Relaxed point defects in Si2OSeS2 (P-4n2)

Each is one defect in a periodic cell, named by the atoms that it adds and removes. Nearby atoms may have rearranged, and its site needn't be the most stable one. Unless it was free, the lattice is the bulk crystal's, which may come from another functional.

One S vacancy (O8S15Se8Si16, charge +2), loosely relaxed in r2SCAN:
47
Lattice="-8.1733 -8.1733 0 8.1733 -8.1733 0 0 -8.1733 8.4653" pbc="T T T"
S 0.818 -10.691 0.077
S 2.528 -7.54 0.106
S -1.298 -13.615 0.384
Si 7.188 -9.622 1.021
Si -0.746 -9.694 1.115
Si 0.833 -6.745 1.161
Se 3.781 -12.281 1.595
Se -4.247 -12.122 1.591
O 6.532 -10.844 1.843
O -1.416 -10.882 2.02
O 1.39 -5.535 2.122
Si -0.372 -14.261 2.164
Se 0.083 -16.445 2.496
O 1.061 -13.582 2.462
Se -0.045 -8.196 2.641
Si 5.428 -11.456 2.895
Si -2.609 -11.432 2.946
Si -5.61 -13.115 3.081
Si 2.403 -13.017 3.221
S -1.533 -13.166 3.903
S -4.694 -14.841 4.01
S 6.468 -12.954 3.988
S 4.799 -9.785 4.085
S 3.305 -14.617 4.33
S -3.196 -9.968 4.338
S -6.443 -11.7 4.443
S 1.614 -11.436 4.404
Si -3.158 -14.05 5.215
Si 4.945 -13.652 5.304
Si 3.356 -10.687 5.356
Si -4.738 -10.938 5.489
Se 0.271 -16.578 5.803
O -2.421 -15.193 6.074
O 5.702 -14.752 6.26
O 2.694 -9.504 6.329
O 2.911 -17.991 6.545
Se 0.586 -7.236 6.489
Se -3.704 -12.515 6.746
Se 4.267 -12.12 6.806
Si 1.323 -9.195 7.077
Si -1.301 -15.712 7.16
Si 1.692 -17.297 7.398
Si 6.65 -15.234 7.474
S 5.742 -16.991 8.196
S -2.33 -17.137 8.347
S -0.615 -14.035 8.317
S 0.623 -10.63 8.357

One S vacancy (O8S15Se8Si16, charge -2), loosely relaxed in r2SCAN:
47
Lattice="-8.1733 -8.1733 0 8.1733 -8.1733 0 0 -8.1733 8.4653" pbc="T T T"
S -0.711 -5.767 0.012
S 0.733 -10.623 0.061
S -2.451 -8.906 0.056
S 2.435 -7.473 0.065
S 0.944 -2.155 0.141
S -1.019 -13.808 0.209
Si 0.693 -15.032 0.987
Si -0.809 -9.683 1.198
Si 7.448 -9.634 1.182
Si 0.794 -6.699 1.199
Se 4.158 -12.405 1.546
Se -4.114 -12.233 1.643
O 1.494 -13.872 1.942
O 6.782 -10.901 2.037
O -1.425 -10.851 2.152
O 1.401 -5.524 2.15
Se -0.321 -16.235 2.741
Se -0.013 -8.188 2.681
Si 2.566 -13.21 2.936
Si 5.616 -11.484 2.999
Si -5.605 -13.062 3.091
Si -2.591 -11.474 3.099
S 1.637 -11.634 4.037
S 4.766 -9.881 4.096
S 3.386 -14.759 4.178
S -4.803 -14.699 4.211
S 6.51 -12.987 4.232
S -1.663 -12.999 4.253
S -6.521 -11.528 4.253
S -3.356 -9.86 4.277
Si 3.177 -10.745 5.263
Si -3.281 -13.799 5.389
Si 4.876 -13.788 5.369
Si -4.904 -10.766 5.419
Se -0.006 -16.408 5.899
Se 0.24 -7.78 6.014
O 2.568 -9.574 6.136
O 5.471 -14.931 6.345
O 2.663 -17.784 6.397
O -2.65 -14.944 6.363
Se -4.129 -12.315 6.845
Se 3.987 -12.257 6.757
Si -1.508 -15.57 7.345
Si 6.718 -15.403 7.344
Si 1.507 -17.175 7.374
Si -6.208 -16.716 7.525
S 5.864 -17.122 8.338

One S vacancy (O8S15Se8Si16, charge -1, atomic moments summing to 0.5 μB), relaxed in r2SCAN:
47
Lattice="-8.1733 -8.1733 0 8.1733 -8.1733 0 0 -8.1733 8.4653" pbc="T T T"
S 0.718 -10.612 0.023
S -2.456 -8.912 0.027
S 5.797 -8.896 0.018
S 2.425 -7.462 0.037
S -0.73 -5.752 0.006
S -0.814 -13.86 0.114
S 0.829 -2.275 0.062
Si 0.838 -15.044 0.939
Si -0.82 -9.689 1.179
Si 7.435 -9.64 1.214
Si 0.789 -6.684 1.178
Se -4.098 -12.265 1.623
Se 4.229 -12.319 1.573
O 1.66 -13.892 1.836
O -1.428 -10.86 2.134
O 1.4 -5.517 2.137
O 6.813 -10.837 2.156
Se -0.03 -8.179 2.648
Se -0.02 -16.277 2.685
Si 2.647 -13.186 2.912
Si -5.606 -13.067 3.087
Si -2.588 -11.477 3.095
Si 5.629 -11.437 3.092
S 1.654 -11.629 4.021
S -4.824 -14.702 4.226
S 3.419 -14.737 4.173
S -1.666 -13.01 4.25
S -6.531 -11.524 4.235
S 4.751 -9.838 4.192
S 6.511 -12.937 4.327
S -3.35 -9.853 4.263
Si 3.149 -10.728 5.313
Si -3.293 -13.788 5.39
Si 4.854 -13.755 5.412
Si -4.908 -10.761 5.398
Se -0.015 -16.373 5.873
Se 0.077 -7.964 5.949
O 2.539 -9.552 6.229
O 2.658 -17.773 6.367
O -2.684 -14.942 6.368
O 5.436 -14.896 6.413
Se -4.121 -12.289 6.849
Se 3.916 -12.252 6.796
Si 1.499 -17.163 7.339
Si -1.52 -15.557 7.332
Si 6.665 -15.449 7.36
Si -6.49 -16.86 7.473

One Se vacancy (O8S16Se7Si16, charge +2), loosely relaxed in r2SCAN:
47
Lattice="-8.1733 -8.1733 0 8.1733 -8.1733 0 0 -8.1733 8.4653" pbc="T T T"
S -5.643 -7.413 0.05
S 5.638 -8.894 0.117
S -0.892 -14.034 0.259
S 0.901 -2.268 0.294
Si 1.026 -14.438 0.841
Si -1.036 -1.915 0.849
Si -0.78 -9.705 1.106
Si 0.811 -6.667 1.136
Se -4.085 -12.278 1.61
Se 4.073 -12.284 1.653
O -1.379 -10.897 2.048
O 6.747 -10.899 2.148
O 1.396 -5.492 2.105
O 1.407 -13.677 2.172
Se 0.027 -8.205 2.582
Si -2.547 -11.463 3.038
Si -5.607 -13.066 3.071
Si 2.589 -13.042 3.172
Si 5.565 -11.509 3.159
S -1.65 -13.014 4.196
S -6.501 -11.494 4.206
S -3.307 -9.823 4.181
S 4.838 -9.829 4.249
S -4.847 -14.677 4.251
S 3.317 -14.703 4.287
S 6.51 -13.04 4.286
S 1.641 -11.501 4.283
Si -4.864 -10.716 5.338
Si -3.277 -13.758 5.364
Si 4.854 -13.767 5.433
Si 3.296 -10.741 5.41
Se 0.006 -16.322 5.729
Se -0.036 -8.193 5.854
O 2.723 -17.699 6.283
O -2.697 -14.933 6.33
O 5.468 -14.934 6.427
O 2.664 -9.57 6.389
Se -4.054 -12.214 6.82
Se 4.08 -12.241 6.894
Si 1.513 -17.119 7.208
Si -1.488 -15.547 7.234
Si 6.635 -15.589 7.311
Si 1.511 -8.918 7.292
S 0.752 -18.763 8.371
S -2.389 -17.095 8.398
S 2.412 -15.588 8.396
S -0.726 -13.929 8.431

One Se vacancy (O8S16Se7Si16, charge +1, atomic moments summing to 0.5 μB), loosely relaxed in r2SCAN:
47
Lattice="-8.1733 -8.1733 0 8.1733 -8.1733 0 0 -8.1733 8.4653" pbc="T T T"
S -0.843 -14.002 0.199
S 5.669 -8.792 0.264
Si -1.193 -2.33 0.543
S 0.959 -2.093 0.467
Si 1.037 -14.447 0.818
Si -0.783 -9.69 1.101
Si 0.815 -6.654 1.139
Se -4.082 -12.281 1.602
Se 4.062 -12.326 1.668
O -1.392 -10.88 2.041
O 6.743 -10.916 2.117
O 1.408 -5.494 2.119
O 1.405 -13.73 2.19
Se 0.019 -8.193 2.581
Si -2.555 -11.451 3.034
Si -5.6 -13.05 3.081
Si 5.595 -11.5 3.121
Si 2.585 -13.082 3.176
S -1.639 -12.993 4.195
S -6.507 -11.479 4.207
S -3.313 -9.796 4.16
S 4.816 -9.842 4.226
S -4.845 -14.663 4.266
S 3.329 -14.712 4.317
S 6.515 -13.037 4.278
S 1.645 -11.539 4.288
Si -4.863 -10.695 5.328
Si 4.881 -13.768 5.444
Si -3.274 -13.725 5.366
Si 3.29 -10.741 5.409
Se 0.006 -16.3 5.721
Se -0.077 -8.284 5.932
O 2.709 -17.682 6.269
O -2.682 -14.892 6.336
O 5.484 -14.926 6.433
O 2.662 -9.569 6.373
Se -4.04 -12.177 6.828
Se 4.088 -12.235 6.879
Si 1.517 -17.097 7.212
Si -1.482 -15.523 7.241
Si 6.583 -15.645 7.377
Si 1.509 -8.989 7.354
S 0.752 -18.741 8.367
S -2.39 -17.07 8.401
S 2.418 -15.576 8.41
S -5.629 -15.517 8.411
S -0.715 -13.912 8.433

One Si vacancy (O8S16Se8Si15, charge -4), loosely relaxed in r2SCAN:
47
Lattice="-8.1733 -8.1733 0 8.1733 -8.1733 0 0 -8.1733 8.4653" pbc="T T T"
S -2.432 -8.92 0.058
S 0.86 -2.229 0.136
S -5.401 -7.327 0.202
Si -0.787 -9.777 1.111
Si 0.822 -6.786 1.13
Si 7.334 -9.523 1.185
Se -4.086 -12.352 1.598
Se 3.714 -12.025 1.709
O 6.594 -10.878 1.854
O -1.445 -10.888 2.101
O 1.445 -5.628 2.098
Se -0.347 -16.209 2.625
O 0.877 -13.244 2.553
Se 0.062 -8.302 2.612
Si 5.479 -11.38 2.912
Si -5.582 -13.152 3.059
Si -2.57 -11.555 3.058
Si 2.205 -12.872 3.236
S 6.432 -13.028 3.897
S -4.772 -14.763 4.195
S 3.226 -14.531 4.245
S -1.654 -13.052 4.235
S -6.524 -11.634 4.215
S -3.379 -9.936 4.215
S 4.919 -9.809 4.277
S 1.674 -11.33 4.639
Si 4.949 -13.822 5.234
Si -3.267 -13.833 5.385
Si -4.904 -10.853 5.383
Si 3.425 -10.687 5.576
Se -0.042 -16.485 5.754
O 5.622 -15.113 5.947
Se 0.353 -8.016 5.961
O 2.625 -17.863 6.32
O -2.619 -14.977 6.335
O 2.986 -9.535 6.614
Se 4.466 -12.265 6.825
Se -4.164 -12.38 6.853
Si 6.74 -15.388 7.194
Si 1.437 -17.257 7.273
Si -1.477 -15.65 7.289
Si -6.304 -16.905 7.58
S 5.862 -17.147 8.136
S -1.074 -21.96 8.307
S 0.7 -18.913 8.399
S 2.428 -15.741 8.424
S -0.678 -14.003 8.424

One Si vacancy (O8S16Se8Si15, charge -3, atomic moments summing to 0.6 μB), loosely relaxed in r2SCAN:
47
Lattice="-8.1733 -8.1733 0 8.1733 -8.1733 0 0 -8.1733 8.4653" pbc="T T T"
S -2.43 -8.911 0.027
S 0.847 -2.236 0.146
S -1.128 -14.129 0.152
S -5.409 -7.354 0.28
Si 7.256 -9.557 1.036
Si -0.791 -9.756 1.114
Si 0.805 -6.774 1.15
Se -4.115 -12.3 1.592
Se 3.722 -12.011 1.708
O 6.605 -10.805 1.919
O -1.452 -10.887 2.08
O 1.425 -5.603 2.102
Se -0.562 -15.937 2.261
O 0.915 -13.293 2.584
Se 0.049 -8.296 2.63
Si 5.475 -11.359 2.941
Si -5.596 -13.128 3.059
Si -2.584 -11.527 3.053
Si 2.241 -12.89 3.257
S 6.465 -12.992 3.911
S -4.779 -14.759 4.169
S 3.271 -14.56 4.242
S -1.654 -13.035 4.221
S -6.535 -11.613 4.233
S -3.363 -9.906 4.225
S 4.932 -9.788 4.309
S 1.7 -11.36 4.68
Si 4.98 -13.813 5.222
Si -3.28 -13.818 5.362
Si -4.888 -10.848 5.38
Si 3.457 -10.695 5.601
Se 0.007 -16.409 5.77
O 5.687 -15.066 5.97
Se 0.414 -7.979 5.987
O 2.652 -17.85 6.319
O -2.628 -14.977 6.3
O 3.001 -9.556 6.644
Se 4.514 -12.292 6.838
Se -4.182 -12.395 6.856
Si 6.731 -15.542 7.178
Si 1.473 -17.247 7.268
Si -1.491 -15.62 7.27
Si -6.269 -16.919 7.615
S 5.81 -17.337 7.951
S 0.707 -18.89 8.403
S 2.418 -15.734 8.449
S -0.696 -13.999 8.432

One interstitial O atom (O9S16Se8Si16, charge -2), loosely relaxed in r2SCAN:
49
Lattice="-8.1733 -8.1733 0 8.1733 -8.1733 0 0 -8.1733 8.4653" pbc="T T T"
S -0.693 -5.746 0.049
S -2.447 -8.852 0.054
S -0.546 -14.036 0.169
S 5.752 -8.883 0.158
Si -0.805 -9.722 1.113
Si 7.45 -9.725 1.153
Si 0.826 -6.723 1.168
Si 1.294 -14.884 1.333
Se -4.085 -12.372 1.613
Se 4.239 -12.392 1.636
O 2.818 -14.956 2.07
O -1.447 -10.881 2.059
O 6.888 -10.938 2.111
O 1.122 -13.421 2.187
O 1.435 -5.588 2.163
Se 0.275 -16.53 2.59
Se 0.058 -8.27 2.603
Si 2.651 -13.495 2.917
Si -2.587 -11.489 3.046
Si -5.583 -13.117 3.112
Si 5.662 -11.476 3.063
S 1.825 -11.654 4.082
S -3.42 -9.821 4.103
S 4.873 -9.784 4.11
S -1.652 -12.98 4.248
S -6.535 -11.579 4.234
S -4.81 -14.698 4.313
S 6.505 -12.953 4.382
S 3.345 -14.623 4.696
Si 3.25 -10.698 5.205
Si -4.906 -10.727 5.327
Si -3.277 -13.714 5.426
Si 4.876 -13.609 5.653
Se -0.055 -16.309 5.836
Se -0.35 -8.222 5.782
O 2.499 -9.486 5.99
O 2.628 -17.733 6.268
O -2.669 -14.852 6.416
O 5.447 -14.715 6.703
Se -4.064 -12.156 6.849
Se 4.187 -11.877 6.908
Si 1.376 -8.94 7.034
Si 1.474 -17.147 7.258
Si -1.515 -15.513 7.355
Si 6.667 -15.454 7.496
S -5.784 -15.604 8.006
S 0.697 -10.597 8.259
S 0.706 -18.802 8.375
S 2.429 -15.641 8.435

One interstitial O atom (O9S16Se8Si16, charge -1, atomic moments summing to 0.7 μB), loosely relaxed in r2SCAN:
49
Lattice="-8.1733 -8.1733 0 8.1733 -8.1733 0 0 -8.1733 8.4653" pbc="T T T"
S -2.437 -8.877 0.058
S 5.772 -8.911 0.114
S -0.712 -5.75 0.065
S -0.628 -13.997 0.182
Si 7.453 -9.755 1.124
Si -0.785 -9.739 1.114
Si 0.828 -6.724 1.166
Si 1.165 -14.821 1.333
Se -4.073 -12.377 1.625
Se 4.21 -12.45 1.628
O 2.705 -14.942 2.124
O 6.869 -10.96 2.076
O -1.413 -10.907 2.059
O 1.063 -13.362 2.187
O 1.429 -5.584 2.16
Se 0.229 -16.515 2.592
Se 0.071 -8.279 2.598
Si 2.569 -13.417 2.953
Si -2.564 -11.501 3.047
Si -5.584 -13.118 3.108
Si 5.671 -11.511 3.055
S 1.787 -11.596 4.103
S -3.386 -9.826 4.107
S 4.877 -9.813 4.081
S -6.514 -11.555 4.214
S -4.823 -14.692 4.328
S -1.645 -12.998 4.256
S 6.538 -13.016 4.318
S 3.278 -14.612 4.682
Si 3.266 -10.698 5.221
Si -4.897 -10.708 5.323
Si -3.278 -13.718 5.433
Si 4.907 -13.646 5.584
Se -0.064 -16.308 5.837
Se -0.249 -8.197 5.813
O 2.586 -9.485 6.079
O 2.638 -17.707 6.259
O -2.684 -14.86 6.431
O 5.471 -14.77 6.617
Se -4.065 -12.147 6.844
Se 4.223 -11.93 6.872
Si 1.442 -8.948 7.105
Si 1.482 -17.136 7.257
Si -1.521 -15.518 7.363
Si 6.676 -15.46 7.476
S -5.793 -15.504 8.05
S 0.773 -10.611 8.306
S 0.726 -18.805 8.364
S 2.439 -15.624 8.427

One interstitial S atom (O8S17Se8Si16, charge -2), loosely relaxed in r2SCAN:
49
Lattice="-8.1733 -8.1733 0 8.1733 -8.1733 0 0 -8.1733 8.4653" pbc="T T T"
S 0.862 -10.696 0.003
S -5.858 -7.452 0.024
S 2.573 -7.687 0.065
S 0.553 -2.402 0.113
Si -0.748 -9.792 1.03
Si 0.943 -6.748 1.028
S -3.193 -6.203 0.986
Si 0.706 -14.708 1.063
Si 7.236 -9.487 1.164
Se -3.981 -12.369 1.615
Se 3.666 -11.499 1.731
O 1.308 -13.504 2.005
O -1.297 -10.941 2.085
O 1.531 -5.624 2.086
O 6.544 -10.558 2.168
Se -0.126 -8.142 2.458
Se -0.172 -16.104 2.588
Si 2.421 -12.864 3.019
Si -2.47 -11.52 3.05
Si -5.51 -13.164 3.068
Si 5.403 -11.204 3.12
S 3.296 -14.55 4.017
S 6.371 -12.852 4.059
S -4.724 -14.765 4.243
S -1.606 -13.059 4.245
S -6.412 -11.601 4.209
S -3.274 -9.907 4.186
S 1.506 -11.534 4.441
S 4.779 -9.765 4.562
Si 4.83 -13.727 5.234
Si -4.77 -10.853 5.401
Si -3.198 -13.867 5.453
Si 3.189 -10.777 5.537
Se 0.201 -16.634 5.647
Se 0.003 -8.257 5.764
O 5.531 -14.925 6.094
O 2.921 -17.896 6.448
O -2.584 -15.02 6.404
O 2.593 -9.679 6.571
Se 4.016 -12.402 6.861
Se -3.988 -12.345 6.89
Si 1.567 -17.246 7.146
Si 6.659 -15.489 7.134
Si 1.373 -8.996 7.404
Si -2.106 -15.197 8.008
S -0.231 -14.051 8.005
S -0.737 -21.984 8.214
S -2.249 -17.386 8.152
S 5.688 -16.943 8.346

One interstitial S atom (O8S17Se8Si16, charge -1, atomic moments summing to 0.6 μB), loosely relaxed in r2SCAN:
49
Lattice="-8.1733 -8.1733 0 8.1733 -8.1733 0 0 -8.1733 8.4653" pbc="T T T"
S -5.861 -7.435 0.059
S 0.604 -2.391 0.138
S 2.657 -7.695 0.227
Si -0.797 -9.82 0.996
S -3.065 -6.201 0.978
Si 0.705 -14.704 1.11
Si 0.932 -6.815 1.087
Si 7.251 -9.525 1.18
Se -4.056 -12.378 1.592
Se 3.678 -11.526 1.719
O 1.294 -13.492 2.04
O -1.346 -10.987 2.024
O 1.438 -5.621 2.094
O 6.565 -10.606 2.174
Se -0.2 -8.193 2.458
Se -0.181 -16.136 2.608
Si 2.427 -12.858 3.039
Si -2.511 -11.558 3.015
Si -5.576 -13.156 3.061
Si 5.407 -11.231 3.121
S 3.329 -14.553 3.987
S 6.392 -12.857 4.081
S -4.808 -14.751 4.249
S -1.631 -13.089 4.219
S -6.434 -11.579 4.217
S -3.262 -9.924 4.166
S 1.508 -11.52 4.442
S 4.777 -9.759 4.527
Si 4.835 -13.728 5.24
Si -3.244 -13.865 5.416
Si -4.77 -10.845 5.378
Si 3.198 -10.768 5.529
Se 0.433 -16.124 5.8
Se 0.024 -8.226 5.794
O 5.523 -14.927 6.113
O 2.881 -17.851 6.377
O -2.631 -15.037 6.356
O 2.621 -9.658 6.564
Se 4 -12.404 6.851
Se -4.003 -12.331 6.869
Si 6.657 -15.487 7.148
Si 1.684 -17.171 7.263
Si 1.406 -8.986 7.412
Si -2.157 -15.274 7.946
S -0.194 -14.255 7.885
S -2.251 -17.437 8.044
S -0.767 -22.006 8.283
S 0.831 -18.833 8.375
S 5.721 -16.97 8.353

One interstitial Se atom (O8S16Se9Si16, charge -2), loosely relaxed in r2SCAN:
49
Lattice="-8.1733 -8.1733 0 8.1733 -8.1733 0 0 -8.1733 8.4653" pbc="T T T"
S -5.814 -7.445 0.044
S 0.914 -10.723 0.068
S 2.624 -7.688 0.078
S 0.595 -2.402 0.155
Se -3.007 -6.304 0.824
Si -0.768 -9.818 1.029
Si 0.965 -6.663 0.957
Si 0.737 -14.753 1.102
Si 7.285 -9.527 1.251
Se -3.987 -12.27 1.609
Se 3.781 -11.638 1.722
O 1.342 -13.528 2.023
O 1.553 -5.573 2.043
O -1.262 -10.913 2.159
O 6.611 -10.612 2.26
Se -0.122 -8.088 2.362
Se -0.111 -16.136 2.671
Si -5.508 -13.119 3.035
Si 2.457 -12.898 3.034
Si -2.478 -11.469 3.075
Si 5.447 -11.265 3.18
S 3.322 -14.599 4.024
S -4.746 -14.735 4.191
S -1.617 -13.019 4.237
S 6.39 -12.898 4.179
S -6.447 -11.597 4.2
S -3.309 -9.87 4.217
S 1.513 -11.527 4.386
S 4.768 -9.792 4.567
Si 4.802 -13.762 5.31
Si -3.213 -13.859 5.396
Si -4.81 -10.861 5.392
Si 3.16 -10.785 5.542
Se -0.033 -8.261 5.799
Se -0.008 -16.5 5.984
O -2.554 -15.075 6.217
O 5.473 -14.949 6.208
O 2.785 -17.878 6.366
O 2.559 -9.669 6.549
Se -4.004 -12.37 6.878
Se 3.915 -12.429 6.887
Si 6.641 -15.517 7.207
Si 1.565 -17.258 7.276
Si 1.369 -8.978 7.432
Si -1.816 -15.396 7.69
S -0.12 -13.847 7.967
S -2.313 -17.601 8.164
S -0.749 -22.026 8.302
S 5.712 -16.978 8.456

One interstitial Se atom (O8S16Se9Si16, charge -1, atomic moments summing to 0.6 μB), loosely relaxed in r2SCAN:
49
Lattice="-8.1733 -8.1733 0 8.1733 -8.1733 0 0 -8.1733 8.4653" pbc="T T T"
S 5.711 -8.811 0.005
S -5.864 -7.393 0.004
S 0.899 -10.688 0.109
S 2.571 -7.585 0.072
S 0.642 -2.359 0.171
Se -2.908 -6.508 0.753
Si 0.904 -6.633 1.009
Si 0.715 -14.709 1.123
Si -0.791 -9.816 1.069
Si 7.293 -9.525 1.254
Se -4.026 -12.235 1.61
Se 3.871 -11.737 1.699
O 1.347 -13.502 2.031
O 1.498 -5.534 2.07
O -1.296 -10.909 2.184
O 6.652 -10.631 2.258
Se -0.117 -8.106 2.409
Se -0.103 -16.132 2.666
Si -5.532 -13.098 3.047
Si 2.48 -12.898 3.041
Si -2.507 -11.482 3.099
Si 5.489 -11.282 3.184
S 3.314 -14.605 4.041
S -4.766 -14.748 4.155
S -1.608 -13.036 4.226
S 6.426 -12.91 4.187
S -6.458 -11.584 4.232
S 1.543 -11.487 4.342
S -3.299 -9.881 4.272
S 4.784 -9.781 4.516
Si -3.22 -13.884 5.345
Si 4.819 -13.767 5.302
Si -4.828 -10.847 5.419
Si 3.192 -10.775 5.509
Se -0.033 -8.243 5.815
Se 0.008 -16.46 5.991
O -2.554 -15.116 6.147
O 5.477 -14.956 6.207
O 2.753 -17.86 6.391
O 2.595 -9.655 6.523
Se -4.03 -12.402 6.853
Se 3.927 -12.419 6.857
Si 6.629 -15.517 7.224
Si 1.57 -17.237 7.339
Si 1.402 -8.978 7.397
Si -1.691 -15.538 7.517
S -0.285 -13.791 8.076
S -2.331 -17.627 8.159
S -0.783 -22.018 8.328

One interstitial Si atom (O8S16Se8Si17, charge +4), loosely relaxed in r2SCAN:
49
Lattice="-8.1733 -8.1733 0 8.1733 -8.1733 0 0 -8.1733 8.4653" pbc="T T T"
S -0.718 -13.967 0.033
S 0.634 -10.517 0.035
S -5.638 -7.432 0.063
S 2.301 -7.381 0.174
S -1.051 -5.75 0.238
Si 7.511 -9.793 0.998
Si -1.011 -9.752 1.092
Si 0.825 -14.891 1.171
Si 0.692 -6.633 1.277
Se 4.114 -12.444 1.571
Se -4.301 -12.255 1.638
O 6.833 -10.979 1.906
O -1.589 -10.902 2.066
Si -2.469 -6.395 2.099
O 1.396 -13.748 2.19
O 1.173 -5.455 2.267
Se 0.094 -16.517 2.566
Se -0.454 -8.1 2.657
Si 5.668 -11.425 2.924
Si 2.555 -13.145 3.141
Si -2.735 -11.471 3.081
Si -5.796 -12.98 3.171
S 6.55 -13.212 3.881
S 4.985 -9.861 4.126
S 3.463 -14.802 4.185
S -1.79 -13.007 4.223
S -3.453 -9.798 4.213
S -5.005 -14.633 4.273
S 1.788 -11.55 4.277
S -6.688 -11.404 4.291
Si 4.991 -13.881 5.357
Si -3.434 -13.714 5.378
Si 3.477 -10.785 5.364
Si -5.035 -10.61 5.395
Se 0.34 -8.05 5.847
Se -0.04 -16.048 5.907
O 5.709 -15.038 6.215
O 2.562 -17.617 6.385
O -2.866 -14.871 6.382
O 2.932 -9.613 6.356
Se 4.443 -12.274 6.777
Se -4.239 -12.174 6.826
Si 6.84 -15.587 7.26
Si -1.707 -15.543 7.279
Si 1.753 -9.034 7.326
Si 1.393 -17.04 7.359
S 5.925 -17.219 8.255
S -2.605 -17.111 8.394
S 0.92 -10.7 8.356

One interstitial Si atom (O8S16Se8Si17, charge +2), loosely relaxed in r2SCAN:
49
Lattice="-8.1733 -8.1733 0 8.1733 -8.1733 0 0 -8.1733 8.4653" pbc="T T T"
S -0.723 -14.02 0.012
S -5.709 -7.512 0.048
S 2.345 -7.364 0.06
S -0.978 -5.776 0.325
Si -0.915 -9.767 1.061
Si 7.429 -9.812 1.065
Si 0.786 -14.962 1.179
Si 0.773 -6.689 1.282
Se 4.068 -12.483 1.591
Se -4.216 -12.339 1.617
O 6.783 -11.024 1.97
O -1.521 -10.935 2.003
Si -2.507 -6.624 2.138
O 1.364 -13.803 2.185
O 1.283 -5.54 2.287
Se -0.016 -16.508 2.602
Se -0.168 -8.257 2.629
Si -2.68 -11.486 3.025
Si 5.611 -11.521 2.958
Si 2.517 -13.191 3.138
Si -5.688 -13.031 3.175
S 6.492 -13.264 3.967
S 4.897 -9.927 4.127
S -3.433 -9.777 4.096
S -6.614 -11.436 4.241
S 3.326 -14.805 4.297
S -1.739 -12.952 4.255
S 1.716 -11.594 4.257
S -4.931 -14.617 4.38
Si -4.982 -10.596 5.331
Si 4.91 -13.907 5.398
Si -3.387 -13.624 5.443
Si 3.377 -10.817 5.366
Se 0.115 -8.241 5.84
Se -0.058 -16.017 5.88
O 2.571 -17.565 6.26
O 5.585 -15.051 6.305
O 2.804 -9.65 6.341
O -2.806 -14.756 6.477
Se 4.333 -12.284 6.799
Se -4.151 -12.037 6.844
Si 1.418 -17.026 7.272
Si 6.747 -15.653 7.294
Si -1.653 -15.482 7.33
Si 1.614 -9.061 7.306
S 0.659 -18.719 8.353
S 5.805 -17.209 8.386
S -2.54 -17.089 8.408
S 0.823 -10.717 8.404

O in place of one Si atom (O9S16Se8Si15, charge +4), loosely relaxed in r2SCAN:
48
Lattice="-8.1733 -8.1733 0 8.1733 -8.1733 0 0 -8.1733 8.4653" pbc="T T T"
S 0.804 -2.43 0.225
S -1.304 -14.4 0.615
Si 7.187 -9.72 0.935
S -5.426 -8.181 0.97
Si 0.845 -6.67 0.988
Si -0.774 -9.691 1.118
O 1.582 -15.375 1.317
Se -3.952 -12.253 1.511
Se 3.815 -12.215 1.708
O 1.458 -5.465 1.897
Se -0.442 -15.771 2.022
O -1.327 -10.834 2.129
O 6.567 -10.697 2.063
Se -0.043 -8.077 2.547
O 0.812 -13.264 2.593
Si -5.554 -13.109 2.905
Si 5.442 -11.372 3.034
Si 2.053 -12.497 3.093
Si -2.492 -11.435 3.078
S -4.785 -14.776 3.988
S 6.573 -12.941 4.037
S -6.444 -11.523 4.022
S -3.299 -9.832 4.216
S -1.648 -13.001 4.269
S 1.494 -10.864 4.341
S 4.99 -9.851 4.47
S 3.077 -14.073 4.857
Si -3.332 -13.883 5.267
Si 5.174 -13.795 5.284
Si -4.871 -10.792 5.286
Si 3.263 -10.563 5.404
Se 0.006 -16.465 5.71
O -2.727 -15.061 6.219
O 5.809 -14.925 6.22
O 2.688 -17.826 6.265
Se 0.639 -7.574 6.372
Se 3.568 -12.669 6.592
Se -4.218 -12.412 6.74
O 2.981 -9.635 6.698
Si 1.535 -17.218 7.229
Si -1.531 -15.632 7.165
Si 6.757 -15.685 7.307
Si -6.359 -17.193 7.647
S 5.815 -17.49 7.861
S -0.696 -13.976 8.244
S 0.755 -18.812 8.438
S -2.409 -17.174 8.37
S 2.476 -15.684 8.369

O in place of one Si atom (O9S16Se8Si15, charge -2), loosely relaxed in r2SCAN:
48
Lattice="-8.1733 -8.1733 0 8.1733 -8.1733 0 0 -8.1733 8.4653" pbc="T T T"
S -1.098 -14.063 0.035
S -2.382 -8.897 0.015
S -0.713 -5.77 0.001
S 0.817 -2.319 0.159
S -5.315 -7.521 0.383
O 0.019 -15.14 0.712
Si -0.749 -9.713 1.12
Si 7.295 -9.62 1.082
Si 0.814 -6.711 1.156
Se -4.096 -12.229 1.601
Se 3.723 -12.024 1.721
O 6.6 -10.772 2.016
O -1.401 -10.861 2.078
O 1.431 -5.538 2.107
Se -0.37 -15.98 2.349
O 0.91 -13.36 2.58
Se 0.082 -8.25 2.634
Si 5.452 -11.395 2.991
Si -5.583 -13.069 3.058
Si -2.547 -11.472 3.057
Si 2.238 -12.95 3.252
S 6.468 -13.039 3.906
S -4.771 -14.69 4.185
S 3.266 -14.647 4.184
S -1.645 -12.987 4.239
S -6.504 -11.536 4.221
S -3.323 -9.854 4.227
S 4.917 -9.84 4.37
S 1.706 -11.443 4.708
Si 4.952 -13.873 5.166
Si -3.27 -13.758 5.385
Si -4.866 -10.77 5.375
Si 3.452 -10.773 5.64
Se 0.025 -16.318 5.781
O 5.674 -15.124 5.923
Se 0.46 -8.017 6.021
O 2.685 -17.759 6.307
O -2.636 -14.926 6.328
O 2.992 -9.654 6.701
Se 4.473 -12.423 6.847
Se -4.151 -12.306 6.859
Si 6.739 -15.604 7.075
Si 1.505 -17.17 7.263
Si -1.487 -15.56 7.291
Si -6.247 -17.003 7.678
S 5.812 -17.244 8.093
S 0.749 -18.822 8.386
S 2.431 -15.643 8.439
